Relaxed structures: CaIn2Ir4Sn4

Films of CaIn2Ir4Sn4 with (001) faces were cut to different thicknesses. Each has the bulk's composition, and bare surfaces. Indices refer to the conventional cell of the ordered crystal (I-42m). The in-plane lattice was held at the bulk's, and all atoms relaxed.

CaIn2Ir4Sn4 (I-42m), relaxed in PBEsol:
{"group": "I-42m", "cell": {"a": 6.955, "c": 9.647}, "sites": [["Ca", "2a", 0, 0, 0], ["In", "4c", 0, 0.5, 0], ["Ir", "8i", 0.1687, 0.1687, 0.418], ["Sn", "8i", 0.1779, 0.1779, 0.7039]]}

The (001) surface of CaIn2Ir4Sn4 (I-42m), 4.8 Å film, relaxed in r2SCAN:
11
Lattice="6.9979 0 0 0 6.9979 0 0 0 16.9336" pbc="T T F"
Sn 5.879 1.119 6.464
Sn 1.119 5.879 6.464
Ir 1.257 1.257 7.838
Ir 5.741 5.741 7.838
In 3.499 0 8.467
In 0 3.499 8.467
Ca 3.499 3.499 8.467
Ir 5.741 1.257 9.096
Ir 1.257 5.741 9.096
Sn 1.119 1.119 10.47
Sn 5.879 5.879 10.47

The (001) surface of CaIn2Ir4Sn4 (I-42m), 4.8 Å film, relaxed in PBEsol:
11
Lattice="6.9545 0 0 0 6.9545 0 0 0 16.9336" pbc="T T F"
Sn 5.827 1.128 6.458
Sn 1.128 5.827 6.458
Ir 1.24 1.24 7.83
Ir 5.715 5.715 7.83
In 3.477 0 8.467
In 0 3.477 8.467
Ca 3.477 3.477 8.467
Ir 5.715 1.24 9.104
Ir 1.24 5.715 9.104
Sn 1.128 1.128 10.475
Sn 5.827 5.827 10.475

The (001) surface of CaIn2Ir4Sn4 (I-42m), 9.6 Å film, relaxed in r2SCAN:
22
Lattice="6.9979 0 0 0 6.9979 0 0 0 21.7573" pbc="T T F"
Sn 5.887 1.11 6.408
Sn 1.11 5.887 6.408
Ir 1.183 1.183 7.833
Ir 5.815 5.815 7.833
Ca 3.499 3.499 8.249
In 3.499 0 8.356
In 0 3.499 8.356
Ir 5.723 1.275 9.232
Ir 1.275 5.723 9.232
Sn 1.168 1.168 10.453
Sn 5.83 5.83 10.453
Sn 4.667 2.331 11.305
Sn 2.331 4.667 11.305
Ir 2.224 2.224 12.526
Ir 4.774 4.774 12.526
In 3.499 0 13.402
In 0 3.499 13.402
Ca 0 0 13.508
Ir 4.682 2.316 13.924
Ir 2.316 4.682 13.924
Sn 2.389 2.389 15.349
Sn 4.609 4.609 15.349

The (001) surface of CaIn2Ir4Sn4 (I-42m), 9.6 Å film, relaxed in PBEsol:
22
Lattice="6.9545 0 0 0 6.9545 0 0 0 21.7573" pbc="T T F"
Sn 5.84 1.115 6.407
Sn 1.115 5.84 6.407
Ir 1.176 1.176 7.825
Ir 5.779 5.779 7.825
Ca 3.477 3.477 8.288
In 3.477 0 8.362
In 0 3.477 8.362
Ir 5.706 1.248 9.229
Ir 1.248 5.706 9.229
Sn 1.183 1.183 10.452
Sn 5.772 5.772 10.452
Sn 4.66 2.295 11.305
Sn 2.295 4.66 11.305
Ir 2.229 2.229 12.528
Ir 4.725 4.725 12.528
In 3.477 0 13.395
In 0 3.477 13.395
Ca 0 0 13.469
Ir 4.653 2.302 13.933
Ir 2.302 4.653 13.933
Sn 2.362 2.362 15.35
Sn 4.592 4.592 15.35

The (001) surface of CaIn2Ir4Sn4 (I-42m), 14.5 Å film, relaxed in r2SCAN:
33
Lattice="6.9979 0 0 0 6.9979 0 0 0 26.581" pbc="T T F"
Sn 5.885 1.113 6.405
Sn 1.113 5.885 6.405
Ir 1.189 1.189 7.809
Ir 5.808 5.808 7.809
Ca 3.499 3.499 8.238
In 3.499 0 8.343
In 0 3.499 8.343
Ir 5.756 1.242 9.255
Ir 1.242 5.756 9.255
Sn 1.208 1.208 10.436
Sn 5.789 5.789 10.436
Sn 4.695 2.303 11.315
Sn 2.303 4.695 11.315
Ir 2.282 2.282 12.517
Ir 4.716 4.716 12.517
Ca 0 0 13.291
In 3.499 0 13.291
In 0 3.499 13.291
Ir 4.716 2.282 14.064
Ir 2.282 4.716 14.064
Sn 2.303 2.303 15.266
Sn 4.695 4.695 15.266
Sn 5.789 1.208 16.145
Sn 1.208 5.789 16.145
Ir 1.242 1.242 17.326
Ir 5.756 5.756 17.326
In 3.499 0 18.238
In 0 3.499 18.238
Ca 3.499 3.499 18.343
Ir 5.808 1.189 18.772
Ir 1.189 5.808 18.772
Sn 1.113 1.113 20.176
Sn 5.885 5.885 20.176

The (001) surface of CaIn2Ir4Sn4 (I-42m), 14.5 Å film, relaxed in PBEsol:
33
Lattice="6.9545 0 0 0 6.9545 0 0 0 26.581" pbc="T T F"
Sn 5.84 1.115 6.407
Sn 1.115 5.84 6.407
Ir 1.187 1.187 7.807
Ir 5.768 5.768 7.807
Ca 3.477 3.477 8.267
In 3.477 0 8.352
In 0 3.477 8.352
Ir 5.744 1.21 9.254
Ir 1.21 5.744 9.254
Sn 1.22 1.22 10.443
Sn 5.734 5.734 10.443
Sn 4.685 2.27 11.31
Sn 2.27 4.685 11.31
Ir 2.284 2.284 12.522
Ir 4.67 4.67 12.522
Ca 0 0 13.291
In 3.477 0 13.291
In 0 3.477 13.291
Ir 4.67 2.284 14.059
Ir 2.284 4.67 14.059
Sn 2.27 2.27 15.271
Sn 4.685 4.685 15.271
Sn 5.734 1.22 16.138
Sn 1.22 5.734 16.138
Ir 1.21 1.21 17.327
Ir 5.744 5.744 17.327
In 3.477 0 18.229
In 0 3.477 18.229
Ca 3.477 3.477 18.314
Ir 5.768 1.187 18.774
Ir 1.187 5.768 18.774
Sn 1.115 1.115 20.174
Sn 5.84 5.84 20.174
